Crystal record: RbLuRuH6 (F-43m)

RbLuRuH6 was modelled from NaLuRuH6 (F-43m; itself a constructed crystal) by replacing Na by Rb.

We optimised the atoms and lattice with plane-wave r2SCAN in our DFT code, keeping the symmetry. We then ran the hybrid HSE06 (our DFT code) and the hybrid HSEsol+SOC (our DFT code) on the result. For comparison we relaxed it with PBEsol (our DFT code).

Computing times, on virtual CPUs of a shared AMD EPYC server
Method | k-points | One run
r2SCAN (our DFT code) | 6×6×6 | 23 s on 1 CPU
PBEsol (our DFT code) | 6×6×6 | 16 s on 1 CPU
r2SCAN+D3(BJ)-ATM (our DFT code) | 6×6×6 | 9.8 s on 1 CPU
HSE06 (our DFT code) | 4×4×4 | 39 s on 1 CPU
HSEsol+SOC (our DFT code) | 4×4×4 | 2.1 min on 2 CPUs
HSE06+BSE (VASP) | 7×7×7 | not given
One run is the wall time to compute the 9-atom cell from scratch, at fixed geometry with those k-points, plus any analysis of its bands, orbitals and charges, which differs between methods. The time of a method with +BSE in its name includes its semilocal bands and screening, but not the run whose gap it borrows.

A machine-learned potential finds that this structure, once disturbed, distorts and gains at least 140 meV per atom. HSEsol is HSE06's screened hybrid on PBEsol in place of PBE.

Property | r2SCAN | HSE06 | PBEsol | HSEsol+SOC
Band gap (eV) | 2.52 | 3.51 | 2.07 | 3.32
Formation energy (eV/atom) | −0.337 | n/a | −0.306 | n/a
Volume per atom (Å³) | 11.18 | n/a | 10.90 | n/a
Harmonic-mean electron mass (m_e) | 0.808 | n/a | 0.750 | n/a
Mean electronic permittivity | 4.89 | n/a | 5.54 | n/a
Highest TO phonon at Γ (cm⁻¹) | 1801 | n/a | 1772 | n/a

In r2SCAN the gap is indirect; the valence edge is mainly Ru d. Local-orbital vdW-DF2 in the program SIESTA disagrees on the volume per atom, giving 12.09 Å³.

At 0 K, r2SCAN finds it unstable, with imaginary vibration at the zone centre (down to 32i cm⁻¹), though PBEsol in the program VASP finds no imaginary vibration at the zone centre.

Cubic, F-43m (No. 216), with a = 7.384 Å
H 24g (0.018, 1/4, 1/4)
Rb 4a (0, 0, 0)
Ru 4c (1/4, 1/4, 1/4)
Lu 4b (0, 0, 1/2)